Relaxed structures: Cu6NbWTe8

One point defect at a time was put into Cu6NbWTe8: Cu vacancy (site 2 of 3); Te-on-Cu antisite (site 2 of 3); Te interstitial. The perfect cell has 32 atoms. Its lattice was held, and the atoms relaxed.

A neutral Cu vacancy (site 2 of 3) in Cu6NbWTe8 (P-4m2), 32-atom cell, relaxed in r2SCAN:
{"group": "I-42m", "cell": {"a": 11.831, "c": 11.905}, "sites": [["Cu", "2b", 0, 0, 0.5], ["Cu", "4c", 0, 0.5, 0], ["Cu", "16j", 0.0021, 0.25, 0.7485], ["Nb", "4e", 0, 0, 0.2511], ["Te", "8i", 0.1272, 0.1272, 0.8781], ["Te", "8i", 0.1303, 0.1303, 0.3803], ["Te", "16j", 0.1252, 0.3719, 0.1227], ["W", "4d", 0, 0.5, 0.25]]}

A neutral Cu vacancy (site 2 of 3) in Cu6NbWTe8 (P-4m2), 32-atom cell, relaxed in PBEsol:
{"group": "I-42m", "cell": {"a": 11.627, "c": 11.626}, "sites": [["Cu", "2b", 0, 0, 0.5], ["Cu", "4c", 0, 0.5, 0], ["Cu", "16j", 0.0021, 0.2494, 0.7498], ["Nb", "4e", 0, 0, 0.2506], ["Te", "8i", 0.1277, 0.1277, 0.8843], ["Te", "8i", 0.1327, 0.1327, 0.3823], ["Te", "16j", 0.1286, 0.3695, 0.1205], ["W", "4d", 0, 0.5, 0.25]]}

A neutral Te-on-Cu antisite (site 2 of 3) in Cu6NbWTe8 (P-4m2), 32-atom cell, relaxed in r2SCAN:
{"group": "I-42m", "cell": {"a": 11.831, "c": 11.905}, "sites": [["Cu", "2b", 0, 0, 0.5], ["Cu", "4c", 0, 0.5, 0], ["Cu", "16j", 0.0014, 0.254, 0.7422], ["Nb", "4e", 0, 0, 0.2339], ["Te", "2a", 0, 0, 0], ["Te", "8i", 0.127, 0.127, 0.3772], ["Te", "8i", 0.1555, 0.1555, 0.8516], ["Te", "16j", 0.1224, 0.37, 0.1213], ["W", "4d", 0, 0.5, 0.25]]}

A neutral Te-on-Cu antisite (site 2 of 3) in Cu6NbWTe8 (P-4m2), 32-atom cell, relaxed in PBEsol:
{"group": "I-42m", "cell": {"a": 11.627, "c": 11.626}, "sites": [["Cu", "2b", 0, 0, 0.5], ["Cu", "4c", 0, 0.5, 0], ["Cu", "16j", 0.0004, 0.2529, 0.7437], ["Nb", "4e", 0, 0, 0.2359], ["Te", "2a", 0, 0, 0], ["Te", "8i", 0.1298, 0.1298, 0.3808], ["Te", "8i", 0.158, 0.158, 0.8564], ["Te", "16j", 0.1263, 0.3679, 0.1188], ["W", "4d", 0, 0.5, 0.25]]}

A neutral Te interstitial in Cu6NbWTe8 (P-4m2), 32-atom cell, relaxed in r2SCAN:
33
Lattice="8.3658 0 -5.9524 -8.3658 0 -5.9524 0 8.3658 5.9524" pbc="T T T"
W -0.197 0.039 -8.921
Cu 1.961 2.052 -8.875
Cu -2.141 2.158 -8.819
Te 6.149 0.016 -7.515
Te 1.888 4.176 -7.399
Cu -0.311 0.017 -6.014
Cu 8.146 0.063 -5.923
Te 4.97 2.265 -5.063
Te -0.533 2.208 -4.746
Te -4.398 1.984 -4.54
Te -0.183 6.304 -4.505
Te 3.944 6.372 -4.475
Te 8.297 2.169 -4.449
Te 2.332 1.718 -3.891
Cu -2.345 6.39 -3.175
Nb 3.911 3.977 -3.109
Nb -4.37 4.22 -3.076
W 0.008 0.195 -3.038
Cu -2.324 2.108 -3.004
Cu 6.044 6.272 -3.025
Cu 1.881 6.275 -2.94
Te -2.142 4.337 -1.652
Cu 3.71 1.663 -1.543
Te 6.099 4.268 -1.455
Te -2.422 8.345 -1.533
Te 1.739 4.224 -1.441
Te 1.899 8.345 -1.423
Te -6.417 8.115 -1.213
Cu 3.905 4.118 -0.127
Cu -4.247 4.412 -0.145
Te 3.913 6.347 1.293
Te -0.178 6.348 1.491
Cu 1.905 6.275 2.968

A neutral Te interstitial in Cu6NbWTe8 (P-4m2), 32-atom cell, relaxed in PBEsol:
33
Lattice="8.2216 0 -5.8129 -8.2216 0 -5.8129 0 8.2216 5.8129" pbc="T T T"
W -0.184 0.031 -8.711
Cu 1.929 2.017 -8.66
Cu -2.117 2.11 -8.575
Te 1.805 4.109 -7.191
Cu -0.288 0.015 -5.864
Cu 8.003 0.066 -5.804
Te 4.913 2.194 -4.975
Te -0.544 2.219 -4.67
Te -4.308 1.909 -4.441
Te -0.166 6.15 -4.446
Te 3.869 6.323 -4.401
Te 2.252 1.706 -3.867
Cu -2.302 6.273 -3.123
W -0.018 0.17 -2.97
Nb 3.854 3.922 -3.043
Nb -4.298 4.155 -2.998
Cu 5.949 6.155 -2.982
Cu -2.276 2.076 -2.897
Cu 1.85 6.148 -2.867
Te -2.07 4.271 -1.57
Cu 3.693 1.694 -1.45
Te -2.407 8.169 -1.457
Te 5.979 8.206 -1.498
Te 1.661 4.1 -1.403
Te 6.036 4.214 -1.38
Te 1.921 8.192 -1.353
Te -6.265 8.007 -1.184
Cu 3.831 4.051 -0.117
Cu -4.194 4.338 -0.128
Te 3.837 6.278 1.223
Te -0.075 2.173 1.442
Te -0.168 6.178 1.414
Cu 1.873 6.172 2.897
